Relaxed surfaces of SnTe2Ca (Cmcm)

Miller indices refer to the conventional cell with roughly a = 4.5 Å, b = 25.6 Å, c = 4.5 Å. A slab's termination, or an adsorbate's site, needn't be the most stable one. Unless it was free, the lattice is the bulk crystal's, which may come from another functional.

A (010) slab (2 Ca, 2 Sn and 4 Te atoms), relaxed in r2SCAN+rVV10:
8
Lattice="4.5213 0 0 0 4.4461 0 0 0 24.3736" pbc="T T F"
Te 3.391 0 7.443
Sn 1.13 2.223 7.597
Ca 3.391 0 10.515
Te 1.13 2.223 10.609
Te 3.391 0 13.765
Ca 1.13 2.223 13.859
Sn 3.391 0 16.777
Te 1.13 2.223 16.931
